Relaxed structures from a DFT study of C on Si's site next to Ga on Si's site in Si (Fd-3m)

They can include metastable forms, forms that only their symmetry keeps from distorting, and reference structures, such as a clean host or a free molecule. Many lattices were held, and may come from another functional. Learned potentials proposed many of the starting structures, and made any amorphous part.

A supercell with the defect (1 C, 1 Ga and 62 Si atoms, charge -1), relaxed in r2SCAN:
64
Lattice="10.8884 0 0 0 0 10.8885 0 -10.8885 0" pbc="T T T"
Si 0.692 -10.252 0.644
Si 0.68 -4.694 0.612
Si 3.33 -2.033 0.609
Si 8.886 -2.048 0.64
Si 6.131 -10.208 0.679
Si 3.406 -7.479 0.671
Si 8.849 -7.494 0.679
Si 6.12 -4.764 0.67
Si 10.224 -8.868 2.019
Si 4.763 -8.847 2.041
Si 2.039 -6.093 2.004
Si 7.488 -6.121 2.039
Si 4.735 -3.394 2.001
Si 10.194 -3.403 2.033
Si 2.05 -0.662 2.04
Si 7.511 -0.692 2.016
Si 3.407 -10.218 3.416
Si 8.848 -10.208 3.396
Si 0.677 -7.483 3.408
Si 6.127 -7.488 3.399
Si 3.405 -4.762 3.391
Si 8.858 -4.765 3.408
Si 0.681 -2.043 3.394
Si 6.125 -2.04 3.403
Si 2.032 -8.885 4.797
Si 7.486 -8.846 4.764
Si 4.766 -6.128 4.76
Si 10.211 -6.098 4.789
Si 2.048 -3.405 4.759
Si 7.525 -3.397 4.792
Si 4.742 -0.692 4.787
Si 10.208 -0.68 4.763
Si 6.112 -10.215 6.122
Si 3.401 -7.5 6.128
Si 8.856 -7.48 6.121
Si 6.135 -4.763 6.122
Si 0.667 -10.283 6.202
Si 0.688 -4.718 6.173
Si 3.352 -2.048 6.175
Si 8.917 -2.036 6.197
Si 4.73 -8.885 7.497
Si 10.19 -8.852 7.485
Si 2.046 -6.13 7.483
Si 7.523 -6.094 7.486
Si 4.768 -3.406 7.48
Si 7.488 -0.662 7.477
Si 10.435 -3.226 7.658
Si 1.859 -0.906 7.669
Si 8.884 -10.252 8.836
Si 0.678 -7.498 8.85
Si 3.354 -4.717 8.842
Si 8.915 -4.696 8.845
C 0.752 -2.125 8.775
Si 6.133 -2.044 8.845
Si 3.324 -10.284 8.861
Si 6.119 -7.483 8.851
Si 1.868 -3.224 9.981
Ga 10.397 -0.864 10.019
Si 2.042 -8.851 10.227
Si 7.509 -8.868 10.192
Si 4.74 -6.097 10.205
Si 10.208 -6.12 10.207
Si 7.494 -3.404 10.22
Si 4.765 -0.68 10.207

A supercell with the defect (1 C, 1 Ga and 62 Si atoms, charge -1), relaxed in HSE06:
64
Lattice="10.8884 0 0 0 0 10.8885 0 -10.8885 0" pbc="T T T"
Si 0.692 -10.252 0.645
Si 0.679 -4.693 0.612
Si 3.329 -2.033 0.608
Si 8.884 -2.049 0.642
Si 6.131 -10.208 0.679
Si 3.406 -7.478 0.672
Si 8.848 -7.495 0.68
Si 6.118 -4.764 0.67
Si 10.225 -8.867 2.02
Si 4.763 -8.846 2.04
Si 2.039 -6.092 2.004
Si 7.488 -6.121 2.039
Si 4.734 -3.393 2
Si 10.194 -3.403 2.034
Si 2.05 -0.661 2.04
Si 7.51 -0.692 2.017
Si 3.407 -10.217 3.416
Si 8.848 -10.208 3.397
Si 0.677 -7.483 3.409
Si 6.127 -7.488 3.4
Si 3.405 -4.762 3.391
Si 8.857 -4.766 3.409
Si 0.681 -2.043 3.395
Si 6.123 -2.04 3.404
Si 2.032 -8.885 4.798
Si 7.486 -8.846 4.764
Si 4.767 -6.127 4.76
Si 10.211 -6.097 4.789
Si 2.048 -3.405 4.759
Si 7.526 -3.397 4.793
Si 4.741 -0.692 4.788
Si 10.208 -0.68 4.763
Si 6.111 -10.216 6.122
Si 3.401 -7.5 6.128
Si 8.855 -7.479 6.121
Si 6.135 -4.764 6.123
Si 0.667 -10.284 6.204
Si 0.688 -4.718 6.174
Si 3.352 -2.049 6.176
Si 8.918 -2.036 6.198
Si 4.73 -8.885 7.498
Si 10.189 -8.85 7.484
Si 2.046 -6.13 7.483
Si 7.523 -6.093 7.487
Si 4.768 -3.406 7.48
Si 7.487 -0.661 7.476
Si 10.439 -3.224 7.659
Si 1.859 -0.909 7.67
Si 8.883 -10.251 8.834
Si 0.678 -7.498 8.85
Si 3.354 -4.717 8.841
Si 8.916 -4.694 8.846
C 0.756 -2.128 8.771
Si 6.133 -2.043 8.845
Si 3.323 -10.284 8.862
Si 6.118 -7.483 8.851
Si 1.867 -3.223 9.978
Ga 10.405 -0.872 10.01
Si 2.042 -8.851 10.228
Si 7.508 -8.867 10.191
Si 4.739 -6.096 10.204
Si 10.209 -6.12 10.207
Si 7.493 -3.404 10.221
Si 4.766 -0.68 10.207

A supercell with the defect (1 C, 1 Ga and 62 Si atoms, charge -1), relaxed in PBEsol:
64
Lattice="10.8884 0 0 0 0 10.8885 0 -10.8885 0" pbc="T T T"
Si 0.684 -10.263 0.636
Si 0.684 -4.69 0.61
Si 3.326 -2.033 0.606
Si 8.894 -2.038 0.632
Si 6.131 -10.206 0.679
Si 3.405 -7.478 0.672
Si 8.848 -7.493 0.68
Si 6.12 -4.762 0.669
Si 10.225 -8.87 2.016
Si 4.761 -8.845 2.042
Si 2.038 -6.09 2.003
Si 7.488 -6.119 2.04
Si 4.733 -3.392 1.998
Si 10.193 -3.4 2.031
Si 2.05 -0.66 2.039
Si 7.514 -0.691 2.014
Si 3.407 -10.217 3.418
Si 8.848 -10.207 3.396
Si 0.677 -7.484 3.408
Si 6.127 -7.487 3.4
Si 3.406 -4.761 3.391
Si 8.859 -4.763 3.408
Si 0.682 -2.043 3.393
Si 6.126 -2.041 3.401
Si 2.028 -8.887 4.8
Si 7.486 -8.846 4.765
Si 4.765 -6.128 4.761
Si 10.211 -6.097 4.789
Si 2.047 -3.405 4.76
Si 7.527 -3.396 4.794
Si 4.742 -0.695 4.788
Si 10.208 -0.681 4.762
Si 6.111 -10.215 6.122
Si 3.4 -7.5 6.128
Si 8.855 -7.479 6.121
Si 6.134 -4.763 6.121
Si 0.666 -10.287 6.209
Si 0.686 -4.717 6.176
Si 3.348 -2.045 6.179
Si 8.92 -2.037 6.201
Si 4.728 -8.887 7.5
Si 10.187 -8.853 7.488
Si 2.045 -6.13 7.484
Si 7.523 -6.092 7.487
Si 4.767 -3.405 7.48
Si 7.488 -0.66 7.478
Si 10.439 -3.222 7.66
Si 1.852 -0.91 7.676
Si 8.892 -10.262 8.844
Si 3.352 -4.715 8.843
Si 8.917 -4.692 8.842
C 0.75 -2.127 8.777
Si 6.134 -2.044 8.845
Si 3.319 -10.287 8.862
Si 0.677 -7.499 8.851
Si 6.12 -7.484 8.851
Si 1.866 -3.219 9.977
Ga 10.414 -0.88 10.002
Si 2.04 -8.853 10.23
Si 7.512 -8.87 10.192
Si 4.739 -6.096 10.205
Si 10.208 -6.119 10.207
Si 7.496 -3.402 10.221
Si 4.767 -0.68 10.207

A supercell with the defect (1 C, 1 Ga and 62 Si atoms, charge -1), relaxed in RPBE:
64
Lattice="10.8884 0 0 0 0 10.8885 0 -10.8885 0" pbc="T T T"
Si 0.69 -10.251 0.646
Si 0.683 -4.693 0.612
Si 3.328 -2.035 0.608
Si 8.884 -2.045 0.642
Si 6.13 -10.207 0.679
Si 3.406 -7.477 0.671
Si 8.848 -7.493 0.68
Si 6.119 -4.763 0.669
Si 10.225 -8.867 2.02
Si 4.761 -8.845 2.041
Si 2.038 -6.092 2.004
Si 7.488 -6.12 2.039
Si 4.734 -3.392 2
Si 10.194 -3.402 2.033
Si 2.05 -0.661 2.04
Si 7.51 -0.692 2.017
Si 3.407 -10.217 3.417
Si 8.848 -10.207 3.396
Si 0.678 -7.482 3.409
Si 6.127 -7.487 3.399
Si 3.406 -4.761 3.391
Si 8.858 -4.764 3.408
Si 0.682 -2.043 3.394
Si 6.125 -2.041 3.403
Si 2.029 -8.886 4.799
Si 7.486 -8.846 4.764
Si 4.765 -6.128 4.761
Si 10.211 -6.098 4.788
Si 2.048 -3.405 4.76
Si 7.525 -3.396 4.793
Si 4.743 -0.694 4.787
Si 10.207 -0.681 4.763
Si 6.111 -10.215 6.122
Si 3.401 -7.501 6.128
Si 8.856 -7.479 6.12
Si 6.134 -4.763 6.122
Si 0.667 -10.285 6.205
Si 0.687 -4.72 6.172
Si 3.353 -2.045 6.175
Si 8.918 -2.038 6.199
Si 4.729 -8.886 7.5
Si 10.188 -8.851 7.486
Si 2.045 -6.131 7.484
Si 7.523 -6.094 7.487
Si 4.767 -3.405 7.481
Si 7.487 -0.662 7.476
Si 10.436 -3.229 7.655
Si 1.861 -0.906 7.668
Si 8.882 -10.251 8.837
Si 3.355 -4.719 8.843
Si 8.916 -4.694 8.842
C 0.757 -2.132 8.77
Si 6.134 -2.043 8.845
Si 3.322 -10.285 8.861
Si 0.678 -7.498 8.85
Si 6.119 -7.482 8.85
Si 1.871 -3.227 9.981
Ga 10.404 -0.871 10.012
Si 2.041 -8.851 10.229
Si 7.508 -8.867 10.192
Si 4.74 -6.097 10.205
Si 10.208 -6.119 10.207
Si 7.495 -3.404 10.22
Si 4.766 -0.68 10.207
